Relaxed structures: R-3 CaSnF6(01-12) on 6H SiC(0001)B

2 cells of CaSnF6(01-12) on 8 of SiC(0001)B, with [01-1-1] along [11-20]; the film is strained by +4.4% and +2.9% in the plane and +0.3% along its normal. The learned potential PET-MAD placed the film on the substrate, for up to three pairs of terminations. DFT then relaxed up to 6 Å on each side of the interface, with the rest of the substrate held and the rest of the film rigid, and the same atoms of each slab alone.

The interface (72 C, 10 Ca, 60 F, 72 Si and 10 Sn atoms), relaxed in r2SCAN+rVV10:
224
Lattice="6.1485 0 0 0 10.6495 0 0 0 56" pbc="T T F"
C 4.612 4.437 7.201
C 1.538 9.762 7.201
Si 4.612 0.888 7.84
Si 1.537 6.212 7.84
Si 1.535 0.819 8.089
Si 3.133 3.585 8.09
Si 6.09 3.586 8.092
Si 4.61 6.144 8.089
Si 0.059 8.91 8.09
Si 3.015 8.91 8.092
C 3.088 1.767 8.546
C 6.134 1.767 8.55
C 1.537 4.454 8.549
C 0.013 7.091 8.546
C 3.06 7.092 8.55
C 4.611 9.778 8.549
C 4.611 4.438 8.906
C 1.537 9.762 8.906
Si 3.079 1.77 10.52
Si 6.141 1.772 10.521
Si 1.537 4.445 10.52
Si 0.005 7.095 10.52
Si 3.067 7.096 10.521
Si 4.612 9.769 10.52
Si 4.611 4.436 10.688
Si 1.537 9.761 10.688
C 1.536 2.662 11.123
C 4.611 7.987 11.123
C 3.092 0.009 11.172
C 6.13 0.011 11.172
C 4.61 2.641 11.174
C 0.017 5.334 11.172
C 3.056 5.335 11.172
C 1.535 7.966 11.174
Si 0 0 13.066
Si 3.074 0 13.066
Si 1.537 2.662 13.066
Si 4.611 2.662 13.066
Si 0 5.325 13.066
Si 3.074 5.325 13.066
Si 1.537 7.987 13.066
Si 4.611 7.987 13.066
C 0 1.775 13.697
C 3.074 1.775 13.697
C 1.537 4.437 13.697
C 4.611 4.437 13.697
C 0 7.1 13.697
C 3.074 7.1 13.697
C 1.537 9.762 13.697
C 4.611 9.762 13.697
Si 0 1.775 15.582
Si 3.074 1.775 15.582
Si 1.537 4.437 15.582
Si 4.611 4.437 15.582
Si 0 7.1 15.582
Si 3.074 7.1 15.582
Si 1.537 9.762 15.582
Si 4.611 9.762 15.582
C 1.537 0.887 16.208
C 4.611 0.887 16.208
C 0 3.55 16.208
C 3.074 3.55 16.208
C 1.537 6.212 16.208
C 4.611 6.212 16.208
C 0 8.875 16.208
C 3.074 8.875 16.208
Si 1.537 0.887 18.094
Si 4.611 0.887 18.094
Si 0 3.55 18.094
Si 3.074 3.55 18.094
Si 1.537 6.212 18.094
Si 4.611 6.212 18.094
Si 0 8.875 18.094
Si 3.074 8.875 18.094
C 0 0 18.718
C 3.074 0 18.718
C 1.537 2.662 18.718
C 4.611 2.662 18.718
C 0 5.325 18.718
C 3.074 5.325 18.718
C 1.537 7.987 18.718
C 4.611 7.987 18.718
Si 0 0 20.609
Si 3.074 0 20.609
Si 1.537 2.662 20.609
Si 4.611 2.662 20.609
Si 0 5.325 20.609
Si 3.074 5.325 20.609
Si 1.537 7.987 20.609
Si 4.611 7.987 20.609
C 1.537 0.887 21.24
C 4.611 0.887 21.24
C 0 3.55 21.24
C 3.074 3.55 21.24
C 1.537 6.212 21.24
C 4.611 6.212 21.24
C 0 8.875 21.24
C 3.074 8.875 21.24
Si 1.537 0.887 23.125
Si 4.611 0.887 23.125
Si 0 3.55 23.125
Si 3.074 3.55 23.125
Si 1.537 6.212 23.125
Si 4.611 6.212 23.125
Si 0 8.875 23.125
Si 3.074 8.875 23.125
C 0 1.774 23.738
C 3.074 1.774 23.741
C 1.537 9.768 23.739
C 4.612 9.76 23.745
C 1.535 4.443 23.755
C 4.611 4.442 23.751
C 3.079 7.095 23.751
C 6.142 7.093 23.753
Si 3.098 1.782 25.63
Si 6.128 1.783 25.623
Si 1.533 4.447 25.649
Si 4.609 4.426 25.644
Si 1.538 9.742 25.631
Si 4.613 9.749 25.636
Si 0 7.106 25.655
Si 3.07 7.11 25.654
C 1.536 2.681 26.218
C 4.616 2.673 26.241
C 1.532 7.982 26.214
C 3.097 10.639 26.24
C 6.13 10.643 26.245
C 3.07 5.312 26.294
C 6.143 5.309 26.309
C 4.612 8.003 26.292
Si 1.544 2.357 28.043
Si 0.244 0.128 28.102
Si 2.852 0.118 28.1
Si 1.529 7.994 28.131
Si 4.615 2.631 28.157
Si 3.192 5.453 28.175
Si 6.001 5.453 28.2
Si 4.606 7.823 28.2
C 0.003 1.788 28.737
C 3.087 1.785 28.697
F 1.548 4.668 28.669
C 3.037 7.131 28.744
C 1.545 9.736 28.7
C 0.023 7.128 28.781
F 4.579 9.538 28.774
C 4.585 4.396 28.861
F 3.338 0.265 31.015
Sn 4.522 4.203 31.122
F 0.241 4.981 31.117
F 6.078 10.29 31.062
Ca 1.349 1.499 31.2
F 3.41 5.844 31.318
Ca 1.401 6.83 31.268
F 2.785 3.221 31.368
F 5.483 2.488 31.5
Sn 4.425 9.455 31.632
F 5.486 7.861 31.943
F 2.752 8.521 31.94
F 4.652 4.44 33.1
F 1.537 0.811 33.417
F 4.579 10.308 33.356
F 1.494 6.143 33.452
F 3.394 2.35 34.79
F 0.603 2.966 34.842
F 3.389 7.703 34.753
F 0.597 8.303 34.831
Sn 1.73 1.413 35.304
Ca 4.802 4.077 35.304
Sn 1.73 6.737 35.304
Ca 4.802 9.402 35.304
F 2.84 5.18 35.832
F 2.84 10.504 35.832
F 0.062 0.486 35.86
F 0.062 5.811 35.86
F 2.036 2.17 37.107
F 2.036 7.495 37.107
F 5.202 3.317 37.375
F 5.202 8.642 37.375
F 1.025 5.003 38.623
F 1.025 10.328 38.623
F 4.394 0.309 38.651
F 4.394 5.634 38.651
Ca 2.427 1.415 39.178
Sn 5.503 4.075 39.178
Ca 2.427 6.74 39.178
Sn 5.503 9.4 39.178
F 0.465 2.517 39.706
F 3.834 3.148 39.734
F 0.465 7.842 39.706
F 3.834 8.473 39.734
F 5.809 4.832 40.981
F 5.809 10.157 40.981
F 2.826 0.655 41.249
F 2.826 5.98 41.249
F 4.798 2.34 42.496
F 2.018 2.972 42.525
F 4.798 7.665 42.496
F 2.018 8.297 42.525
Sn 3.128 1.413 43.052
Ca 0.051 4.077 43.052
Sn 3.128 6.737 43.052
Ca 0.051 9.402 43.052
F 1.47 0.469 43.596
F 4.267 5.202 43.566
F 1.47 5.794 43.596
F 4.267 10.527 43.566
F 3.355 2.156 44.866
F 3.355 7.481 44.866
F 0.329 3.344 45.176
F 0.329 8.669 45.176
F 5.368 0.119 46.491
F 2.134 5.008 46.465
F 5.368 5.444 46.491
F 2.134 10.333 46.465
Ca 3.55 1.352 46.899
Ca 3.55 6.677 46.899
Sn 0.497 4.006 47.042
Sn 0.497 9.331 47.042
F 1.715 2.488 47.465
F 5.042 2.909 47.512
F 1.715 7.813 47.465
F 5.042 8.234 47.512
F 0.649 4.803 48.777
F 0.649 10.128 48.777

The strained slab of R-3 CaSnF6(01-12) alone (10 Ca, 60 F and 10 Sn atoms), relaxed in r2SCAN+rVV10:
80
Lattice="6.1485 0 0 0 10.6495 0 0 0 33.6" pbc="T T F"
F 4.219 3.431 7.195
F 4.219 8.756 7.195
F 3.149 0.377 8.544
F 5.964 5.271 8.492
F 3.149 5.701 8.544
F 5.964 10.596 8.492
Sn 4.358 4.177 8.945
Sn 4.358 9.502 8.945
Ca 1.301 1.505 9.077
Ca 1.301 6.83 9.077
F 5.625 2.731 9.485
F 2.724 3.171 9.504
F 5.625 8.055 9.485
F 2.724 8.496 9.504
F 4.523 4.823 10.813
F 4.523 10.148 10.813
F 1.496 0.695 11.114
F 1.496 6.019 11.114
F 3.371 2.374 12.391
F 0.582 2.963 12.424
F 3.371 7.698 12.391
F 0.582 8.288 12.424
Sn 1.718 1.427 12.928
Ca 4.79 4.092 12.928
Sn 1.718 6.752 12.928
Ca 4.79 9.416 12.928
F 0.049 0.5 13.484
F 2.828 5.194 13.456
F 0.049 5.825 13.484
F 2.828 10.518 13.456
F 2.023 2.184 14.731
F 2.023 7.509 14.731
F 5.189 3.331 14.999
F 5.189 8.656 14.999
F 1.012 5.017 16.246
F 1.012 10.342 16.246
F 4.381 0.324 16.275
F 4.381 5.648 16.275
Ca 2.414 1.429 16.802
Sn 5.491 4.089 16.802
Ca 2.414 6.754 16.802
Sn 5.491 9.414 16.802
F 0.452 2.531 17.33
F 0.452 7.856 17.33
F 3.822 3.163 17.358
F 3.822 8.487 17.358
F 5.796 4.846 18.605
F 5.796 10.171 18.605
F 2.814 0.669 18.872
F 2.814 5.994 18.872
F 4.785 2.355 20.12
F 2.005 2.986 20.148
F 4.785 7.679 20.12
F 2.005 8.311 20.148
Sn 3.115 1.427 20.676
Ca 0.038 4.092 20.676
Sn 3.115 6.752 20.676
Ca 0.038 9.416 20.676
F 1.457 0.483 21.219
F 4.254 5.217 21.19
F 1.457 5.808 21.219
F 4.254 10.541 21.19
F 3.342 2.17 22.49
F 3.342 7.495 22.49
F 0.316 3.358 22.8
F 0.316 8.683 22.8
F 5.356 0.134 24.114
F 2.121 5.022 24.088
F 5.356 5.458 24.114
F 2.121 10.347 24.088
Ca 3.537 1.367 24.523
Ca 3.537 6.691 24.523
Sn 0.484 4.02 24.666
Sn 0.484 9.345 24.666
F 1.702 2.502 25.089
F 5.029 2.923 25.136
F 1.702 7.827 25.089
F 5.029 8.248 25.136
F 0.637 4.817 26.401
F 0.637 10.142 26.401

The interface (72 C, 10 Ca, 60 F, 72 Si and 10 Sn atoms), relaxed in r2SCAN+rVV10:
224
Lattice="6.1485 0 0 0 10.6495 0 0 0 56" pbc="T T F"
Si 1.538 0.93 6.982
Si 0.037 3.525 6.981
Si 3.036 3.524 6.981
Si 4.613 6.254 6.982
Si 3.112 8.85 6.981
Si 6.11 8.849 6.981
C 4.61 4.434 7.229
C 1.536 9.758 7.229
C 0.026 1.786 7.267
C 3.053 1.784 7.263
C 1.537 4.404 7.266
C 3.1 7.111 7.267
C 6.127 7.109 7.263
C 4.611 9.728 7.266
Si 3.081 1.769 9.147
Si 6.143 1.771 9.149
Si 1.538 4.443 9.148
Si 0.007 7.094 9.147
Si 3.068 7.096 9.149
Si 4.612 9.768 9.148
Si 4.611 4.436 9.24
Si 1.537 9.761 9.24
C 3.078 0 9.782
C 6.144 0.002 9.782
C 1.538 2.662 9.8
C 4.61 2.658 9.782
C 0.003 5.325 9.782
C 3.07 5.327 9.782
C 1.536 7.982 9.782
C 4.612 7.986 9.8
Si 0 0 11.687
Si 3.074 0 11.687
Si 1.537 2.662 11.687
Si 4.611 2.662 11.687
Si 0 5.325 11.687
Si 3.074 5.325 11.687
Si 1.537 7.987 11.687
Si 4.611 7.987 11.687
C 0 1.775 12.318
C 3.074 1.775 12.318
C 1.537 4.437 12.318
C 4.611 4.437 12.318
C 0 7.1 12.318
C 3.074 7.1 12.318
C 1.537 9.762 12.318
C 4.611 9.762 12.318
Si 0 1.775 14.203
Si 3.074 1.775 14.203
Si 1.537 4.437 14.203
Si 4.611 4.437 14.203
Si 0 7.1 14.203
Si 3.074 7.1 14.203
Si 1.537 9.762 14.203
Si 4.611 9.762 14.203
C 1.537 0.887 14.829
C 4.611 0.887 14.829
C 0 3.55 14.829
C 3.074 3.55 14.829
C 1.537 6.212 14.829
C 4.611 6.212 14.829
C 0 8.875 14.829
C 3.074 8.875 14.829
Si 1.537 0.887 16.714
Si 4.611 0.887 16.714
Si 0 3.55 16.714
Si 3.074 3.55 16.714
Si 1.537 6.212 16.714
Si 4.611 6.212 16.714
Si 0 8.875 16.714
Si 3.074 8.875 16.714
C 0 0 17.339
C 3.074 0 17.339
C 1.537 2.662 17.339
C 4.611 2.662 17.339
C 0 5.325 17.339
C 3.074 5.325 17.339
C 1.537 7.987 17.339
C 4.611 7.987 17.339
Si 0 0 19.23
Si 3.074 0 19.23
Si 1.537 2.662 19.23
Si 4.611 2.662 19.23
Si 0 5.325 19.23
Si 3.074 5.325 19.23
Si 1.537 7.987 19.23
Si 4.611 7.987 19.23
C 1.537 0.887 19.86
C 4.611 0.887 19.86
C 0 3.55 19.86
C 3.074 3.55 19.86
C 1.537 6.212 19.86
C 4.611 6.212 19.86
C 0 8.875 19.86
C 3.074 8.875 19.86
Si 1.537 0.887 21.745
Si 4.611 0.887 21.745
Si 0 3.55 21.745
Si 3.074 3.55 21.745
Si 1.537 6.212 21.745
Si 4.611 6.212 21.745
Si 0 8.875 21.745
Si 3.074 8.875 21.745
C 0 1.775 22.372
C 3.074 1.775 22.372
C 1.537 4.437 22.372
C 4.611 4.437 22.372
C 0 7.1 22.372
C 3.074 7.1 22.372
C 1.537 9.762 22.372
C 4.611 9.762 22.372
Si 3.075 1.775 24.236
Si 0.002 7.099 24.238
Si 0.001 1.755 24.278
Si 1.553 4.449 24.276
Si 4.598 4.449 24.276
Si 3.075 7.083 24.277
Si 1.523 9.768 24.279
Si 4.628 9.768 24.279
C 3.075 0.002 24.838
C 1.54 2.662 24.829
C 4.611 2.661 24.83
C 0.001 5.323 24.829
C 1.54 7.988 24.831
C 4.612 7.988 24.83
C 3.076 5.324 25.014
C 0.001 10.648 25.017
Si 3.077 0.048 26.714
Si 1.579 2.642 26.703
Si 4.575 2.643 26.704
Si 0.003 5.391 26.703
Si 1.48 7.946 26.702
Si 4.676 7.946 26.7
Si 0.003 0.001 27.07
Si 3.076 5.319 27.07
C 3.077 1.779 27.235
C 0.003 7.098 27.262
C 1.435 4.379 27.446
C 4.719 4.379 27.447
C 3.078 7.209 27.445
C 0.003 1.893 27.453
C 1.641 9.697 27.469
C 4.515 9.699 27.465
Si 0.003 3.552 28.381
Si 3.081 8.85 28.351
F 0.024 3.6 29.992
F 3.096 8.765 30.028
F 4.821 6.684 31.044
F 4.923 1.162 31.068
F 2.045 6.227 31.055
F 2.046 0.657 31.21
Sn 3.233 2.385 31.432
Ca 0.163 4.991 31.809
Sn 3.247 7.574 31.793
Ca 0.181 10.368 31.802
F 4.398 4.016 32.135
F 1.63 8.596 32.231
F 1.579 3.388 32.253
F 4.469 9.038 32.287
F 3.552 1.818 33.371
F 3.508 6.837 33.576
F 0.574 0.712 33.71
F 0.611 6.082 33.699
F 2.475 9.641 34.938
F 5.845 3.793 34.956
F 2.496 4.357 34.987
F 5.849 9.093 34.967
Ca 3.918 2.638 35.501
Sn 0.846 5.303 35.501
Ca 3.918 7.963 35.501
Sn 0.846 10.627 35.501
F 1.956 1.536 36.028
F 1.956 6.861 36.028
F 5.326 0.904 36.056
F 5.326 6.229 36.056
F 1.151 4.545 37.303
F 1.151 9.87 37.303
F 4.318 3.398 37.571
F 4.318 8.723 37.571
F 3.509 1.081 38.847
F 0.14 1.713 38.819
F 3.509 6.406 38.847
F 0.14 7.037 38.819
Sn 4.619 2.64 39.374
Ca 1.543 5.3 39.374
Sn 4.619 7.965 39.374
Ca 1.543 10.625 39.374
F 2.95 3.567 39.93
F 5.729 4.198 39.902
F 2.95 8.892 39.93
F 5.729 9.523 39.902
F 4.925 1.883 41.177
F 4.925 7.208 41.177
F 1.942 0.736 41.445
F 1.942 6.061 41.445
F 1.134 3.744 42.721
F 3.913 4.375 42.692
F 1.134 9.068 42.721
F 3.913 9.7 42.692
Ca 5.316 2.638 43.248
Sn 2.244 5.303 43.248
Ca 5.316 7.963 43.248
Sn 2.244 10.627 43.248
F 0.586 0.922 43.792
F 3.382 1.513 43.762
F 0.586 6.247 43.792
F 3.382 6.838 43.762
F 2.47 4.56 45.062
F 2.47 9.884 45.062
F 5.593 3.371 45.373
F 5.593 8.696 45.373
F 4.484 1.271 46.687
F 1.25 1.707 46.661
F 4.484 6.596 46.687
F 1.25 7.032 46.661
Ca 2.666 0.038 47.096
Ca 2.666 5.363 47.096
Sn 5.761 2.71 47.239
Sn 5.761 8.034 47.239
F 4.158 3.806 47.709
F 0.83 4.227 47.661
F 4.158 9.131 47.709
F 0.83 9.552 47.661
F 5.914 1.912 48.973
F 5.914 7.237 48.973

The interface (72 C, 10 Ca, 60 F, 72 Si and 10 Sn atoms), relaxed in r2SCAN+rVV10:
224
Lattice="6.1485 0 0 0 10.6495 0 0 0 56" pbc="T T F"
Si 0.003 1.832 6.891
Si 1.49 4.412 6.892
Si 4.657 4.412 6.89
Si 3.077 7.157 6.891
Si 1.583 9.737 6.89
Si 4.564 9.737 6.892
C 6.148 0.001 7.114
C 1.524 2.672 7.142
C 4.631 2.674 7.144
C 3.073 5.326 7.114
C 6.148 5.307 7.142
C 1.556 7.999 7.144
C 4.599 7.997 7.142
C 3.073 10.631 7.142
Si 3.074 0.032 9.005
Si 1.565 2.648 9.004
Si 4.585 2.648 9.006
Si -0.001 5.357 9.005
Si 1.511 7.972 9.006
Si 4.639 7.972 9.004
Si 0 0.001 9.116
Si 3.074 5.326 9.116
C 0 1.78 9.651
C 3.074 1.776 9.67
C 1.532 4.436 9.651
C 4.616 4.436 9.651
C 0 7.101 9.67
C 3.074 7.105 9.651
C 1.541 9.76 9.651
C 4.606 9.761 9.651
Si 0 1.775 11.552
Si 3.074 1.775 11.552
Si 1.537 4.437 11.552
Si 4.611 4.437 11.552
Si 0 7.1 11.552
Si 3.074 7.1 11.552
Si 1.537 9.762 11.552
Si 4.611 9.762 11.552
C 1.537 0.887 12.178
C 4.611 0.887 12.178
C 0 3.55 12.178
C 3.074 3.55 12.178
C 1.537 6.212 12.178
C 4.611 6.212 12.178
C 0 8.875 12.178
C 3.074 8.875 12.178
Si 1.537 0.887 14.064
Si 4.611 0.887 14.064
Si 0 3.55 14.064
Si 3.074 3.55 14.064
Si 1.537 6.212 14.064
Si 4.611 6.212 14.064
Si 0 8.875 14.064
Si 3.074 8.875 14.064
C 0 0 14.688
C 3.074 0 14.688
C 1.537 2.662 14.688
C 4.611 2.662 14.688
C 0 5.325 14.688
C 3.074 5.325 14.688
C 1.537 7.987 14.688
C 4.611 7.987 14.688
Si 0 0 16.579
Si 3.074 0 16.579
Si 1.537 2.662 16.579
Si 4.611 2.662 16.579
Si 0 5.325 16.579
Si 3.074 5.325 16.579
Si 1.537 7.987 16.579
Si 4.611 7.987 16.579
C 1.537 0.887 17.21
C 4.611 0.887 17.21
C 0 3.55 17.21
C 3.074 3.55 17.21
C 1.537 6.212 17.21
C 4.611 6.212 17.21
C 0 8.875 17.21
C 3.074 8.875 17.21
Si 1.537 0.887 19.095
Si 4.611 0.887 19.095
Si 0 3.55 19.095
Si 3.074 3.55 19.095
Si 1.537 6.212 19.095
Si 4.611 6.212 19.095
Si 0 8.875 19.095
Si 3.074 8.875 19.095
C 0 1.775 19.721
C 3.074 1.775 19.721
C 1.537 4.437 19.721
C 4.611 4.437 19.721
C 0 7.1 19.721
C 3.074 7.1 19.721
C 1.537 9.762 19.721
C 4.611 9.762 19.721
Si 0 1.775 21.607
Si 3.074 1.775 21.607
Si 1.537 4.437 21.607
Si 4.611 4.437 21.607
Si 0 7.1 21.607
Si 3.074 7.1 21.607
Si 1.537 9.762 21.607
Si 4.611 9.762 21.607
C 0 0 22.231
C 3.074 0 22.231
C 1.537 2.662 22.231
C 4.611 2.662 22.231
C 0 5.325 22.231
C 3.074 5.325 22.231
C 1.537 7.987 22.231
C 4.611 7.987 22.231
Si 0 0.023 24.143
Si 3.074 0.005 24.111
Si 1.523 2.664 24.137
Si 4.625 2.664 24.137
Si 0 5.328 24.108
Si 3.074 5.34 24.136
Si 1.549 7.981 24.134
Si 4.598 7.981 24.134
C 3.074 1.773 24.711
C 1.532 4.444 24.713
C 4.616 4.444 24.713
C 0 7.099 24.702
C 1.546 9.771 24.716
C 4.603 9.771 24.715
C -0.001 1.785 24.881
C 3.073 7.104 24.873
Si 3.073 1.898 26.58
Si 1.619 4.403 26.582
Si 4.528 4.402 26.581
Si -0.001 7.203 26.562
Si 1.439 9.711 26.589
Si 4.709 9.711 26.588
Si 6.147 1.805 26.923
Si 3.074 7.089 26.896
C 3.073 3.564 27.21
C 0 8.871 27.205
C 1.624 0.848 27.273
C 4.522 0.848 27.268
C 0 3.685 27.327
C 1.441 6.168 27.294
C 4.705 6.168 27.293
C 3.074 8.981 27.289
Si 3.075 0.015 28.164
Si 6.147 5.366 28.158
F 6.133 5.7 29.863
F 6.036 0.724 30.027
F 5.037 3.561 31.242
F 1.677 4.007 31.23
F 1.691 9.427 31.213
F 5.049 8.931 31.254
Ca 3.165 2.388 31.676
Ca 3.164 7.846 31.699
Sn 0.063 10.482 31.699
Sn 0.083 5.018 31.783
F 4.628 6.135 32.097
F 1.31 6.543 32.116
F 4.55 0.771 32.309
F 1.317 1.282 32.301
F 0.239 4.417 33.631
F 0.258 9.805 33.551
F 3.423 3.405 33.697
F 3.413 8.746 33.714
F 5.321 1.837 35.043
F 5.297 7.133 35.007
F 2.527 1.23 35.096
F 2.514 6.565 35.059
Ca 0.582 0.119 35.568
Sn 3.659 2.783 35.567
Ca 0.582 5.443 35.568
Sn 3.659 8.108 35.567
F 1.99 3.71 36.123
F 4.769 4.341 36.095
F 1.99 9.035 36.123
F 4.769 9.666 36.095
F 3.964 2.026 37.37
F 3.964 7.351 37.37
F 0.982 0.879 37.638
F 0.982 6.204 37.638
F 0.174 3.887 38.914
F 2.953 4.518 38.886
F 0.174 9.211 38.914
F 2.953 9.843 38.886
Sn 1.284 0.121 39.441
Ca 4.355 2.781 39.441
Sn 1.284 5.446 39.441
Ca 4.355 8.106 39.441
F 5.763 1.048 39.997
F 2.394 1.679 39.969
F 5.763 6.372 39.997
F 2.394 7.004 39.969
F 1.589 4.689 41.244
F 1.589 10.013 41.244
F 4.755 3.541 41.512
F 4.755 8.866 41.512
F 3.947 1.224 42.788
F 0.578 1.856 42.759
F 3.947 6.549 42.788
F 0.578 7.18 42.759
Ca 1.98 0.119 43.315
Sn 5.057 2.783 43.315
Ca 1.98 5.443 43.315
Sn 5.057 8.108 43.315
F 0.047 4.318 43.829
F 0.047 9.643 43.829
F 3.399 3.727 43.859
F 3.399 9.052 43.859
F 5.283 2.04 45.129
F 5.283 7.365 45.129
F 2.258 0.852 45.439
F 2.258 6.176 45.439
F 4.062 4.513 46.727
F 4.062 9.838 46.727
F 1.149 4.077 46.754
F 1.149 9.401 46.754
Ca 5.479 2.844 47.162
Ca 5.479 8.168 47.162
Sn 2.425 0.19 47.305
Sn 2.425 5.515 47.305
F 3.643 1.708 47.728
F 3.643 7.033 47.728
F 0.822 1.287 47.775
F 0.822 6.612 47.775
F 2.578 4.718 49.04
F 2.578 10.042 49.04
